Relaxed structures: amorphous SiO2/HfO2 with an oxide layer of 50% Ac and 50% Y

Each slab has the added oxide between SiO2 below and HfO2 above. Learned potentials melted, quenched and relaxed it. DFT then relaxed only its middle, for up to 12 steps.

A slab (Ac4Hf24O108Si24Y4), relaxed in r2SCAN:
164
Lattice="10.5 0 0 0 10.5 0 0 0 29" pbc="T T F"
O 8.751 1.072 5.147
O 0.899 1.515 5.263
O 9.747 3.645 5.354
O 7.981 8.925 5.424
O 6.188 0.344 5.624
O 9.071 6.394 5.631
O 3.649 1.097 5.678
Si 9.928 2.061 5.734
Si 7.746 10.481 5.864
O 7.373 4.471 6.003
Si 8.949 4.845 6.136
Si 2.13 1.106 6.262
Si 8.864 7.868 6.306
O 10.311 8.581 6.385
Si 5.07 1.144 6.477
O 5.533 2.681 6.643
O 1.906 10.106 6.839
Si 6.373 3.944 7.154
O 9.815 1.931 7.363
O 2.064 2.247 7.395
O 8.029 0.079 7.47
O 5.334 5.141 7.494
Si 0.784 9.171 7.522
O 9.45 4.824 7.693
O 8.181 7.773 7.791
O 4.922 0.519 7.977
O 1.421 7.861 8.207
Si 9.256 0.728 8.302
O 7.304 3.575 8.447
O 10.433 10.126 8.534
O 3.167 4.187 8.644
Si 4.35 5.271 8.763
O 3.718 6.763 8.842
Si 2.384 2.801 8.859
Si 8.396 4.71 8.931
O 5.732 7.981 8.915
Si 7.258 7.603 9.112
O 7.626 6.031 9.435
Si 4.654 0.643 9.563
O 1.012 3.006 9.633
O 8.676 1.298 9.697
O 3.329 1.675 9.672
O 1.157 5.712 9.779
Si 1.404 7.321 9.762
Si 4.314 7.945 9.918
O 5.187 4.847 10.092
O 4.248 9.659 10.069
O 9.364 4.339 10.188
O 6.005 1.219 10.324
Si 0.522 4.354 10.389
O 7.685 8.528 10.379
O 2.623 8.007 10.571
O 0.113 7.901 10.659
Si 7.547 1.378 10.886
O 4.904 7.136 11.236
Si 5.285 5.583 11.553
Ac 1.853 10.414 11.845
O 7.97 0.133 11.874
O 7.748 2.606 11.91
O 0.743 4.143 11.925
Si 7.56 9.047 11.903
O 6.752 5.525 12.263
Si 10.255 7.743 12.255
O 3.65 0.859 12.45
Y 8.758 4.554 12.48
O 4.289 4.743 12.543
O 8.773 8.292 12.647
O 10.249 6.255 12.85
O 6.193 9.009 12.759
O 0.775 8.579 13.191
Y 4.519 2.559 13.28
Y 1.968 5.199 13.55
O 0.601 1.003 13.8
O 2.466 3.076 13.986
O 3.481 6.766 14.132
O 5.85 0.939 14.184
Si 5.993 9.798 14.225
Ac 8.417 1.431 14.425
O 10.405 3.385 14.382
O 8.059 4.287 14.474
Si 1.154 2.319 14.587
Ac 6.011 5.567 14.839
O 4.569 9.201 14.844
O 7.455 9.706 14.924
O 5.199 3.421 15.21
Y 0.025 7.74 15.251
Si 3.693 7.845 15.311
O 0.742 5.721 15.35
Hf 9.548 4.631 15.839
O 8.66 6.583 15.887
O 2.21 8.076 16.009
O 1.425 2.125 16.178
O 4.805 7.13 16.288
O 8.856 2.754 16.584
Ac 5.062 1.711 16.958
O 10.38 8.042 17.479
O 3.137 0.375 17.816
O 7.071 0.412 17.804
O 9.89 5.327 17.761
O 6.821 5.685 17.855
O 6.796 8.209 17.924
O 3.19 5.808 17.955
Hf 8.506 7.086 17.98
Hf 1.797 7.347 18.047
O 10.288 0.781 18.103
Hf 1.715 1.728 18.127
O 3.51 8.314 18.166
Hf 8.391 1.824 18.32
Hf 5.128 7.07 18.318
O 3.502 2.949 18.355
O 6.551 2.914 18.458
O 1.244 3.388 19.256
Hf 3.088 4.528 19.419
O 8.711 8.606 19.442
Hf 6.832 9.682 19.442
Hf 6.939 4.518 19.477
O 1.491 8.658 19.541
Hf 3.445 9.807 19.525
Hf 10.32 9.806 19.497
O 8.736 3.356 19.631
Hf 10.266 4.65 19.569
O 5.041 5.498 19.849
O 5.1 0.506 19.908
O 1.462 5.929 19.874
O 8.526 5.952 19.898
O 5.197 8.444 19.859
O 8.516 0.578 20.016
O 1.645 0.652 19.975
O 3.305 4.693 21.616
O 6.806 4.694 21.614
O 10.313 4.7 21.619
O 3.307 9.945 21.611
O 6.811 9.944 21.612
O 10.305 9.95 21.613
O 3.308 1.971 21.808
O 6.81 1.97 21.807
O 10.308 1.978 21.805
O 3.308 7.22 21.81
O 6.81 7.22 21.808
O 10.31 7.226 21.807
Hf 1.556 0.859 22.094
Hf 5.058 0.857 22.095
Hf 8.56 0.858 22.097
Hf 1.558 6.107 22.102
Hf 5.058 6.107 22.099
Hf 8.56 6.109 22.098
Hf 3.307 3.442 23.199
Hf 6.809 3.442 23.197
Hf 10.309 3.444 23.199
Hf 3.309 8.693 23.196
Hf 6.81 8.693 23.197
Hf 10.309 8.696 23.198
O 1.556 2.294 23.623
O 5.059 2.294 23.622
O 8.56 2.295 23.625
O 1.558 4.737 23.578
O 5.057 4.735 23.572
O 8.556 4.736 23.569
O 1.558 7.547 23.626
O 5.059 7.545 23.622
O 8.56 7.545 23.625
O 1.557 9.988 23.566
O 5.058 9.986 23.568
O 8.557 9.986 23.572

A slab (Ac4Hf24O108Si24Y4), relaxed in r2SCAN:
164
Lattice="10.5 0 0 0 10.5 0 0 0 30" pbc="T T F"
O 8.5 3.417 5.095
O 6.526 1.433 5.613
Si 7.221 2.867 6.015
O 3.839 0.305 6.183
O 5.876 3.805 6.228
Si 9.366 3.855 6.485
Si 5.399 0.698 6.58
O 9.153 5.465 6.637
O 0.466 3.497 6.705
O 6.089 9.77 6.847
O 1.533 9.385 7.034
Si 2.679 0.043 7.331
O 3.312 3.668 7.328
O 8.234 2.994 7.367
O 7.688 7.738 7.425
Si 4.943 3.433 7.538
O 1.906 1.447 7.563
Si 1.785 3.06 7.63
O 5.182 1.82 7.77
Si 8.811 6.591 7.758
O 10.291 7.312 7.95
Si 6.584 8.789 8.015
Si 1.046 8.331 8.213
O 5.242 8.067 8.637
O 5.672 4.279 8.718
O 2.461 7.602 8.656
O 3.459 9.999 8.677
O 8.081 5.749 8.955
O 1.367 3.552 9.126
O 7.314 9.8 9.064
Si 3.756 8.474 9.209
O 0.505 9.265 9.427
Si 6.716 5.106 9.656
O 5.893 6.261 10.402
O 9.69 3.406 10.546
Si 0.78 3.619 10.598
Si 7.44 9.896 10.69
O 7.201 4.084 10.832
O 3.995 8.145 10.779
Si 0.029 9.242 10.985
O 8.971 9.585 11.084
O 6.869 0.768 11.247
O 3.257 0.664 11.347
O 1.077 5.096 11.288
Si 5.431 7.516 11.303
O 6.525 8.689 11.328
O 0.256 7.698 11.499
O 1.414 2.555 11.64
Si 8.619 4.047 11.574
O 9.088 5.583 11.904
O 0.808 10.365 11.86
Si 1.929 1.023 12.136
Si 0.087 6.21 12.073
Y 5.069 0.986 12.327
O 4.457 3.223 12.587
O 5.205 6.983 12.786
O 8.667 3.174 12.942
O 0.557 6.07 13.604
O 2.196 1.353 13.71
Ac 2.255 4.299 13.735
Si 5.257 3.497 13.928
O 6.437 2.35 14.044
O 8.468 0.698 14.07
Si 8.098 2.261 14.151
O 6.015 4.912 14.186
O 4.813 10.297 14.162
Si 5.313 6.436 14.284
O 9.102 8.628 14.569
O 3.771 6.287 14.787
Si 8.527 9.962 15.146
O 4.209 3.354 15.163
O 6.356 7.229 15.193
O 8.499 2.848 15.594
Si 5.377 10.243 15.641
O 1.308 3.255 15.687
Y 2.77 1.634 15.771
Ac 9.98 6.758 15.809
O 6.994 9.854 15.831
O 5.002 1.146 16.397
O 1.029 8.614 16.526
O 9.416 10.459 16.464
Y 3.138 7.307 16.709
O 4.754 9.081 16.659
Ac 6.465 3.788 16.839
Y 10.185 3.214 17.102
Hf 6.518 7.867 17.117
O 1.313 0.648 17.177
O 1.543 5.948 17.159
Si 0.284 9.875 17.154
O 8.633 4.909 17.279
O 5.168 6.233 17.322
O 8.409 7.595 17.314
O 7.129 2.01 18.692
Ac 4.983 0.583 18.831
O 10.34 9.758 18.788
O 10.168 1.833 18.935
O 2.974 2.021 18.853
O 3.25 7.179 18.949
O 7.033 9.656 18.886
O 10.481 4.414 18.986
O 3.31 4.644 19.114
O 6.574 4.585 19.07
Hf 8.537 5.958 19.142
O 10.284 6.98 19.065
O 6.7 7.075 19.101
O 2.947 9.793 19.064
Hf 1.533 5.87 19.243
Hf 1.528 0.73 19.395
Hf 8.503 0.669 19.369
Hf 4.925 5.932 19.431
O 5.044 2.23 20.598
Hf 3.246 3.267 20.564
Hf 6.759 3.26 20.59
Hf 10.259 3.258 20.632
Hf 10.28 8.419 20.577
Hf 3.222 8.531 20.6
Hf 6.756 8.511 20.616
O 1.526 7.366 20.789
O 4.961 7.391 20.833
O 8.511 7.41 20.773
O 1.463 2.12 20.879
O 8.481 2.084 20.857
O 8.554 4.685 20.867
O 1.491 4.652 21.028
O 1.372 9.926 21.038
O 5.044 9.857 21.006
O 8.579 9.939 20.985
O 5.016 4.675 21.089
O 3.253 3.525 22.699
O 6.75 3.528 22.702
O 10.256 3.532 22.697
O 3.255 8.776 22.69
O 6.754 8.78 22.694
O 10.254 8.782 22.698
O 3.256 0.803 22.892
O 6.756 0.807 22.887
O 10.256 0.808 22.884
O 3.254 6.05 22.886
O 6.756 6.055 22.889
O 10.253 6.059 22.895
Hf 1.501 4.94 23.181
Hf 5.004 4.936 23.18
Hf 8.505 4.942 23.183
Hf 1.505 10.19 23.176
Hf 5.006 10.19 23.176
Hf 8.506 10.191 23.177
Hf 3.255 2.273 24.283
Hf 6.756 2.273 24.282
Hf 10.256 2.275 24.279
Hf 3.256 7.524 24.274
Hf 6.756 7.526 24.277
Hf 10.255 7.529 24.283
O 1.507 8.819 24.649
O 5.004 8.818 24.648
O 1.504 1.125 24.705
O 5.008 1.127 24.704
O 8.506 1.125 24.705
O 1.501 3.567 24.655
O 5 3.569 24.659
O 8.507 3.567 24.653
O 1.507 6.378 24.706
O 5.005 6.377 24.7
O 8.503 6.379 24.711
O 8.504 8.821 24.651

A slab (Ac4Hf24O108Si24Y4), relaxed in r2SCAN:
164
Lattice="10.5 0 0 0 10.5 0 0 0 29" pbc="T T F"
O 1.021 2.878 5.073
O 8.848 3.365 5.053
O 9.662 0.844 5.203
O 3.728 3.622 5.238
O 8.934 8.699 5.2
O 1.872 5.429 5.26
O 8.555 5.945 5.282
O 5.6 1.878 5.541
O 6.349 4.383 5.535
Si 10.038 2.383 5.593
Si 2.183 3.877 5.668
Si 7.954 4.515 5.799
O 3.03 7.819 5.887
Si 8.817 10.15 5.935
Si 5.149 3.364 5.986
Si 9.135 7.288 6.002
O 4.617 9.996 6.055
O 7.244 10.468 6.052
Si 1.817 6.752 6.215
O 0.26 7.228 6.179
Si 5.798 0.552 6.431
Si 4.233 8.568 6.722
O 5.679 7.827 6.917
O 10.024 2.492 7.22
O 2.139 3.711 7.289
O 8.171 4.303 7.414
O 8.223 7.359 7.36
O 9.385 9.998 7.436
O 4.959 3.397 7.614
O 2.187 6.271 7.726
O 5.723 0.973 8.014
Si 6.803 7.678 8.086
Si 9.48 3.697 8.162
O 3.749 8.803 8.236
O 1.15 9.013 8.233
O 0.044 4.913 8.265
Si 1.66 4.864 8.321
Si 10.202 9.527 8.717
Si 5.449 2.426 8.784
O 6.495 6.332 8.953
O 6.845 8.999 8.998
Si 2.464 8.754 9.208
O 6.436 3.613 9.359
O 9.04 3.15 9.615
O 9.685 8.301 9.611
O 10.492 0.351 9.655
O 2.281 4.788 9.801
Si 6.21 5.123 9.958
O 2.688 7.407 10.134
O 4.7 2.059 10.187
O 2.401 9.984 10.345
O 4.703 5.408 10.562
Si 6.919 9.374 10.577
Si 3.106 5.907 10.686
Si 0.988 0.247 10.909
O 5.688 10.353 10.944
Si 8.189 3.314 10.999
O 7.444 4.865 11.063
O 8.227 10.004 11.195
O 7.1 2.131 11.336
O 6.786 7.881 11.318
Si 5.653 1.405 11.369
O 1.295 1.586 11.716
Y 9.405 8.319 11.695
O 0.617 9.64 12.083
O 9.27 3.396 12.196
O 2.658 5.801 12.218
O 4.482 8.46 12.499
Si 5.877 7.753 12.709
O 4.881 1.501 12.809
Y 2.853 9.619 12.848
O 5.757 6.247 13.173
Hf 0.437 2.603 13.312
O 10.085 7.302 13.53
Ac 7.988 5.326 13.643
Ac 4.4 4.222 13.701
O 6.952 8.524 13.714
O 2.102 3.149 14.05
O 6.631 3.655 13.969
Y 1.509 6.307 14.068
Si 4.945 1.121 14.462
O 10.3 4.43 14.477
O 3.668 0.091 14.63
O 0.143 1.193 14.587
O 2.232 8.399 14.569
O 6.323 0.351 14.812
Si 6.547 9.252 15.122
Ac 10.333 9.356 15.256
O 4.568 2.359 15.37
O 3.109 5.522 15.429
O 5.256 8.571 15.758
O 7.873 9.164 16.044
O 8.093 5.614 16.191
Hf 10.039 5.009 16.305
O 0.821 6.498 16.276
Hf 3.323 9.017 16.266
Ac 2.341 1.923 16.431
O 1.591 10.004 16.642
O 0.951 3.914 17.198
Hf 2.497 5.555 17.299
O 4.025 0.069 17.446
O 3.497 7.37 17.635
O 9.386 0.155 17.706
O 3.528 3.891 17.686
O 9.264 7.369 17.837
O 8.977 3.902 17.861
Y 7.878 1.879 18.02
Hf 8.009 9.067 18.095
Hf 7.767 5.824 18.183
O 6.662 7.607 18.512
O 6.754 10.468 18.631
O 5.942 2.339 18.67
O 6.007 5.222 18.777
O 1.041 1.944 18.951
O 1.034 5.605 19.042
Hf 4.863 0.443 19.177
Hf 0.038 3.668 19.22
Hf 0.118 0.199 19.332
Hf 4.675 3.753 19.27
Hf 4.798 7.227 19.252
O 1.108 8.982 19.261
Hf 0.049 7.326 19.399
O 9.108 2.056 19.777
O 3.707 5.614 19.813
O 8.997 5.626 19.802
O 4.182 9.056 19.797
O 9.085 9.073 19.831
O 3.72 2 19.855
O 5.019 0.308 21.445
O 10.267 0.305 21.425
O 5.017 3.807 21.444
O 10.267 3.8 21.429
O 5.02 7.302 21.443
O 10.267 7.306 21.427
O 2.491 0.304 21.632
O 7.738 0.301 21.628
O 2.493 3.801 21.634
O 7.738 3.803 21.622
O 2.494 7.306 21.634
O 7.739 7.301 21.619
Hf 3.609 2.052 21.93
Hf 8.856 2.053 21.907
Hf 3.61 5.554 21.927
Hf 8.858 5.552 21.907
Hf 3.608 9.055 21.926
Hf 8.856 9.052 21.906
Hf 1.015 0.302 23.015
Hf 6.274 0.3 23.026
Hf 1.019 3.799 23.017
Hf 6.275 3.802 23.023
Hf 1.018 7.303 23.014
Hf 6.276 7.299 23.022
O 4.98 2.056 23.403
O 7.423 2.053 23.44
O 10.224 2.052 23.382
O 2.165 5.552 23.444
O 4.979 5.554 23.403
O 7.423 5.552 23.438
O 10.226 5.553 23.381
O 7.422 9.046 23.44
O 2.164 9.053 23.447
O 4.979 9.055 23.398
O 10.223 9.058 23.38
O 2.167 2.05 23.451

A slab (Ac4Hf24O108Si24Y4), relaxed in r2SCAN:
164
Lattice="10.5 0 0 0 10.5 0 0 0 30" pbc="T T F"
O 0.058 4.29 5.371
O 0.013 8.662 5.363
O 8.322 10.027 5.442
O 9.067 2.102 5.479
O 1.52 6.485 5.614
O 8.272 7.332 5.636
O 2.605 4.09 5.736
O 2.578 8.879 5.702
O 6.614 1.457 5.76
O 8.034 4.657 5.833
Si 9.26 3.594 6.04
Si 9.034 8.709 6.012
Si 8.101 0.973 6.115
Si 1.323 4.971 6.11
Si 1.286 8.006 6.091
O 4.821 10.1 6.126
O 4.25 2.17 6.22
O 4.728 7.453 6.257
Si 5.319 1.043 6.616
Si 3.852 3.66 6.648
O 4.949 4.838 6.558
Si 8.076 6.075 6.64
Si 3.943 8.838 6.553
Si 5.199 6.271 7.263
O 6.773 6.34 7.524
O 9.126 8.83 7.637
O 8.233 0.871 7.738
O 9.481 3.463 7.657
O 1.112 4.947 7.739
O 9.29 6.03 7.721
O 1.049 8.034 7.704
O 3.565 8.89 8.132
O 5.707 0.946 8.206
O 3.523 3.583 8.208
Si 10.117 4.784 8.361
Si 10.39 8.672 8.639
O 4.507 6.543 8.71
Si 7.152 0.854 8.957
O 1.491 1.993 8.985
O 0.136 10.238 9.059
Si 2.927 2.621 9.329
Si 3.893 7.896 9.419
O 7.205 9.96 9.767
O 7.12 2.079 9.943
O 10.217 4.951 9.937
O 10.123 7.735 9.923
Si 0.623 0.969 9.952
O 5.166 8.426 10.293
O 2.677 7.495 10.35
O 3.779 2.477 10.592
O 10.056 1.947 10.654
Ac 8.08 6.187 10.73
O 1.749 0.42 10.941
Si 6.409 9.217 10.964
Y 1.066 6.336 11.144
O 8.146 3.861 11.489
O 7.493 8.322 11.709
Si 9.121 2.622 11.844
Ac 5.933 2.413 11.953
O 5.757 10.273 12.068
O 8.288 1.348 12.423
O 1.744 4.738 12.504
Si 1.845 0.507 12.56
O 9.82 6.564 12.567
O 3.284 10.401 12.877
O 1.956 2.064 13.01
O 10.127 3.176 13.065
O 5.302 4.68 13.112
O 0.618 10.147 13.1
Si 4.719 9.91 13.335
Si 1.244 3.477 13.357
O 7.467 5.892 13.405
Y 9.056 10.083 13.386
O 4.72 8.37 13.624
Si 8.89 6.592 13.876
Si 6.603 4.611 14.072
O 7.387 3.241 14.152
O 8.521 8.122 14.35
O 5.214 0.479 14.475
Y 4.595 6.491 14.515
O 1.292 3.668 15.007
O 9.516 0.646 15.22
O 9.188 5.912 15.316
O 3.988 2.646 15.533
O 6.062 5 15.544
Ac 9.277 3.22 15.691
Si 4.459 1.117 15.807
O 3.205 5.861 16.023
O 5.917 7.343 16.181
O 3.244 0.13 16.264
Hf 7.945 7.592 16.318
Hf 2.769 3.943 16.527
O 7.56 9.486 16.811
O 5.547 1.177 17.032
O 9.923 8.277 17.027
Hf 9.45 10.354 17.006
O 8.419 1.575 17.535
Hf 5.753 5.717 17.5
Y 1.304 7.119 17.527
O 1.364 4.846 17.7
O 7.574 6.465 17.933
O 0.556 0.535 17.996
O 2.945 2.236 18.02
O 6.451 3.814 18.013
O 9.272 4.363 18.039
Hf 2.572 0.219 18.161
O 4.09 4.487 18.178
O 2.751 8.574 18.409
Hf 6.635 10.488 18.373
Hf 4.886 2.552 18.738
Hf 8.06 3.06 18.985
O 4.36 0.116 19.138
O 4.964 6.643 19.212
O 8.795 10.058 19.159
O 0.245 6.619 19.346
Hf 0.345 4.61 19.365
O 6.221 8.884 19.438
O 6.609 1.586 19.533
O 10.085 2.695 19.675
Ac 8.566 7.615 19.86
Hf 4.218 8.553 19.875
Hf 10.251 0.786 20.011
Hf 3.972 5.178 20.248
O 1.602 10.493 20.272
O 2.191 4.124 20.359
O 4.83 3.371 20.519
O 7.696 4.022 20.664
O 2.967 6.868 20.903
O 8.738 1.111 21.494
O 3.704 9.425 21.684
O 0.707 1.754 21.775
O 0.399 5.056 21.823
O 8.657 6.113 21.918
O 5.24 5.327 22.034
O 8.829 8.943 21.973
O 6.145 8.701 22.115
Hf 2.034 0.15 22.315
Hf 1.748 3.496 22.279
Hf 6.732 3.808 22.3
Hf 7.174 0.047 22.382
O 6.037 1.886 22.455
Hf 1.64 6.757 22.537
O 1.182 8.726 22.651
O 3.061 2.046 22.806
Hf 7.312 7.23 23.062
Hf 9.732 1.732 23.225
O 8.365 3.227 23.347
O 2.676 4.952 23.285
Hf 9.52 5.04 23.442
Hf 4.52 8.867 23.518
O 7.242 5.303 23.749
O 3.223 7.28 23.744
Hf 9.905 9.01 23.684
O 0.552 0.282 23.835
Hf 4.53 5.54 23.849
O 8.554 0.188 23.891
Hf 4.647 1.637 23.888
O 0.328 3.42 23.868
O 0.103 6.699 23.928
O 3.325 10.429 24.048
O 5.838 10.447 24.008
O 5.609 7.253 24.282
O 4.978 3.587 24.363
O 8.371 7.988 24.455

A slab (Ac4Hf24O108Si24Y4), relaxed in r2SCAN:
164
Lattice="10.5 0 0 0 10.5 0 0 0 30" pbc="T T F"
O 4.976 3.59 5.478
O 7.311 4.863 5.529
O 5.118 6.359 5.538
O 6.064 8.851 5.59
O 5.819 0.955 5.679
O 8.28 0.032 5.81
O 8.697 2.614 5.784
O 0.345 1.408 5.856
O 3.318 1.573 5.956
Si 5.746 4.946 5.994
Si 4.845 2.131 6.23
O 3.46 8.271 6.193
Si 6.719 10.214 6.215
Si 8.514 4.124 6.341
O 9.864 5.05 6.287
Si 5.002 7.804 6.268
Si 9.296 1.217 6.36
Si 1.825 1.175 6.534
O 1.703 10.051 6.539
O 1.164 7.209 6.745
Si 2.095 8.552 7.02
Si 0.31 5.913 7.319
O 5.679 4.941 7.627
O 5.481 2.404 7.74
O 1.847 2.175 7.822
O 7.958 3.794 7.838
O 5.318 7.782 7.867
O 6.62 9.999 7.852
O 9.252 0.925 7.989
O 1.253 4.799 8.051
Si 6.4 3.652 8.311
O 9.771 6.56 8.344
O 2.117 8.838 8.618
Si 1.799 3.466 8.8
Si 5.643 9.071 8.801
O 8.858 8.914 9.018
Si 8.479 10.41 8.997
O 4.357 10.012 9.119
O 3.215 3.832 9.544
Si 2.828 9.764 9.721
Si 9.788 7.297 9.834
O 1.854 0.543 9.896
O 6.372 3.769 9.893
O 0.863 2.907 10.046
O 6.258 8.518 10.139
O 7.844 0.677 10.206
O 0.194 5.948 10.517
O 0.309 8.409 10.52
O 8.451 7.034 10.726
Si 1.494 1.703 10.959
Si 3.305 3.705 11.187
Si 7.012 7.56 11.218
O 2.751 9.135 11.215
Si 6.2 4.512 11.325
O 6.204 6.128 11.351
O 2.93 2.171 11.57
O 4.724 4.063 11.815
Si 1.345 8.47 11.76
O 2.176 4.607 11.87
Si 1.005 5.717 11.864
O 0.497 1.348 12.191
O 7.306 3.807 12.266
O 1.871 7.039 12.293
Ac 7.733 1.359 12.495
O 7.079 8.439 12.546
O 0.537 9.152 12.967
O 0.113 5.434 13.162
Y 8.637 4.88 13.723
Si 0.336 1.69 13.816
O 9.466 2.604 13.856
Si 0.052 9.161 14.549
O 10.311 0.331 14.62
O 6.686 1.616 14.552
O 1.583 2.346 14.553
O 7.047 6.031 14.704
Y 6.99 8.218 14.683
O 9.139 8.448 14.901
O 5.557 9.776 15.182
Ac 1.766 5.743 15.252
O 1.219 8.45 15.397
O 9.554 4.882 15.644
Si 5.897 0.792 15.698
O 3.696 4.182 15.66
O 3.812 7.014 15.771
O 4.41 1.329 16.122
Y 5.322 5.533 16.152
Hf 2.738 2.525 16.343
Ac 3.313 9.287 16.475
Ac 9.24 2.629 16.623
O 1.74 0.772 16.908
O 1.265 3.923 16.85
O 6.656 7.512 16.889
O 6.926 0.725 16.977
Y 8.576 6.228 16.96
O 7.231 4.516 17.165
O 2.786 2.663 18.462
O 10.117 5.485 18.451
O 10.167 10 18.531
O 5.201 5.764 18.578
O 5.102 9.591 18.562
O 7.943 2.452 18.686
O 0.092 2.43 18.754
Hf 6.208 7.764 18.783
Hf 1.289 0.612 18.854
O 5.456 2.468 18.866
Hf 1.358 4.268 18.899
O 2.427 5.984 18.86
O 2.446 9.347 18.882
Hf 6.636 0.71 19.007
Hf 6.654 4.135 19.078
O 7.697 6.429 19.221
O 7.528 9.156 19.311
Hf 3.914 2.49 20.212
Hf 3.874 5.777 20.173
Hf 9.287 9.583 20.217
Hf 3.875 9.653 20.217
Hf 9.239 2.442 20.289
Hf 9.33 5.87 20.264
O 2.73 0.854 20.391
O 8.032 0.777 20.49
O 2.73 4.108 20.53
O 8.061 4.19 20.504
O 4.835 7.705 20.518
O 5.262 0.67 20.684
O 0.09 4.232 20.711
O 5.263 4.256 20.715
O 10.119 7.723 20.693
O 0.057 0.724 20.768
O 4.044 2.471 22.39
O 9.295 2.466 22.389
O 4.047 5.963 22.384
O 9.294 5.968 22.384
O 4.044 9.48 22.382
O 9.293 9.479 22.38
O 1.32 2.469 22.588
O 6.57 2.465 22.578
O 1.317 5.966 22.581
O 6.568 5.961 22.585
O 1.317 9.47 22.578
O 6.567 9.465 22.581
Hf 0.201 0.719 22.873
Hf 5.451 0.716 22.87
Hf 0.203 4.215 22.876
Hf 5.452 4.212 22.875
Hf 0.204 7.718 22.868
Hf 5.457 7.714 22.872
Hf 2.788 2.467 23.975
Hf 8.035 2.463 23.971
Hf 2.789 5.966 23.967
Hf 8.039 5.962 23.97
Hf 2.788 9.47 23.965
Hf 8.04 9.467 23.967
O 4.077 0.719 24.344
O 9.326 0.715 24.345
O 4.079 4.217 24.348
O 9.327 4.218 24.344
O 4.081 7.719 24.337
O 9.331 7.72 24.337
O 1.635 0.716 24.399
O 6.884 0.716 24.396
O 1.639 4.22 24.402
O 6.887 4.211 24.4
O 1.642 7.718 24.39
O 6.892 7.713 24.396

A slab (Ac4Hf24O108Si24Y4), relaxed in r2SCAN:
164
Lattice="10.5 0 0 0 10.5 0 0 0 31" pbc="T T F"
O 4.485 0.013 5.467
O 4.401 7.62 5.53
O 4.502 2.638 6.013
O 2.312 8.982 6.107
Si 3.951 9.093 6.066
O 3.802 5.15 6.209
Si 5.057 1.201 6.464
O 6.688 1.162 6.629
O 2.048 3.235 6.841
Si 4.222 6.594 6.81
Si 3.596 3.694 6.857
O 0.42 6.954 7.244
Si 1.615 8.083 7.316
O 8.996 0.065 7.516
O 10.227 4.294 7.467
O 4.698 9.013 7.53
O 5.656 6.439 7.553
O 8.428 6.353 7.742
O 2.917 7.122 7.725
Si 7.608 0.792 7.945
Si 0.862 3.185 7.941
O 4.47 0.941 7.981
Si 9.959 5.845 7.983
O 0.477 1.61 8.124
O 0.916 9.347 8.117
Si 10.395 0.1 8.378
O 4.059 3.789 8.405
Si 6.963 6.134 8.445
O 6.933 4.547 8.735
Si 5.059 10.08 8.677
O 8.03 2.126 8.816
O 6.671 10.283 8.844
O 1.39 3.783 9.368
O 10.324 5.879 9.544
Si 7.173 3.239 9.656
Si 2.997 3.583 9.693
O 6.742 7.03 9.81
O 5.824 2.346 9.998
O 10.046 10.43 9.999
O 3.093 1.999 10.067
O 4.598 10.347 10.204
Si 4.524 1.512 10.547
O 0.578 8.081 10.607
O 8.11 3.558 10.899
Si 0.419 6.49 10.906
O 4.274 6.832 10.929
O 3.599 4.323 10.964
Si 10.472 9.424 11.218
Si 5.891 6.937 11.265
O 1.827 6.009 11.462
Si 3.398 5.742 11.775
Ac 6.936 10.408 11.789
O 9.821 6.199 12.022
O 9.078 9.021 12.022
O 4.818 1.467 12.089
O 6.303 5.658 12.092
O 6.024 8.303 12.152
O 0.974 10.043 12.336
O 10.331 2.964 12.418
Si 8.758 3.163 12.353
O 7.988 1.808 12.824
O 8.351 4.444 13.332
O 3.741 5.633 13.345
Si 9.333 5.742 13.485
Si 4.651 1.819 13.719
Si 8.88 8.589 13.654
O 3.127 2.143 13.928
O 8.345 7.052 13.908
Si 1.288 9.375 13.851
O 2.558 8.418 13.972
Y 0.957 2.104 14.105
O 5.739 2.946 14.101
O 5.384 0.39 14.174
Y 5.927 5.201 14.173
O 10.394 8.554 14.219
O 7.863 9.697 14.181
Y 4.679 8.758 14.545
O 10.393 5.585 14.639
O 1.343 0.08 14.893
Y 7.453 1.411 14.978
O 9.488 1.926 15.456
Ac 2.239 5.491 15.646
O 5.689 7.121 15.589
O 1.225 3.376 15.814
O 7.296 4.549 15.88
O 4.702 4.374 16.461
O 4.182 9.107 16.562
O 6.358 2.114 16.712
Ac 8.865 6.529 16.749
Si 6.198 3.766 16.772
O 0.851 6.941 16.982
Hf 10.28 2.804 17.056
Ac 1.614 9.411 17.226
Hf 5.437 7.875 17.62
O 9.714 4.527 17.985
O 7.366 8.107 18.047
O 0.682 1.422 18.113
O 2.278 4.847 18.143
O 9.807 9.549 18.257
O 8.574 2.236 18.372
O 6.451 3.944 18.368
O 5.298 6.163 18.523
O 2.81 7.463 18.638
O 4.281 2.551 18.7
Hf 4.152 4.499 18.664
Hf 6.48 1.907 18.915
O 9.738 6.986 18.934
Hf 1.097 6.26 19.051
O 2.622 10.063 19.227
O 5.191 0.456 19.384
Hf 9.665 0.76 19.36
O 7.653 0.069 19.641
O 5.184 8.32 19.73
Hf 8.808 4.06 19.814
Hf 8.785 8.421 19.758
Hf 3.284 1.322 20.017
O 7.615 5.608 20.153
Hf 3.147 8.441 20.35
O 0.001 5.052 20.531
O 9.823 2.377 20.661
O 6.988 2.715 20.685
O 2.213 3.136 20.724
O 4.465 4.922 20.653
Hf 5.884 6.449 20.695
O 1.482 7.397 20.835
O 9.893 9.836 20.807
Hf 6.103 9.899 20.824
O 7.188 8.216 21.245
O 1.834 0.664 21.407
O 4.439 2.071 21.509
O 4.16 10.039 21.494
O 9.567 7.482 21.708
O 4.119 7.437 21.954
Hf 0.72 2.253 22.127
Hf 3.366 3.95 22.2
Hf 0.328 5.854 22.455
Hf 6.068 2.345 22.639
O 6.613 6.061 22.578
Hf 0.183 9.195 22.573
O 6.893 0.177 22.692
O 2.348 5.547 22.837
Hf 3.251 0.456 23.072
O 10.441 3.881 23.118
O 10.4 0.713 23.215
O 2.499 2.385 23.244
Hf 8.114 7.5 23.153
O 5.133 4.008 23.346
O 7.921 2.588 23.41
O 1.966 9.511 23.375
O 0.879 7.422 23.623
Hf 2.971 7.58 23.627
O 9.056 9.179 23.771
O 4.968 1.199 23.896
O 9.177 5.921 23.86
Hf 8.689 0.837 24.33
O 4.088 9.313 24.328
Hf 6.007 9.764 24.309
Hf 5.775 5.722 24.369
Hf 8.813 3.964 24.544
O 6.573 7.792 24.48
O 4.021 6.453 24.871
O 7.159 4.723 25.343
O 9.412 2.309 25.449
O 7.247 0.145 25.5
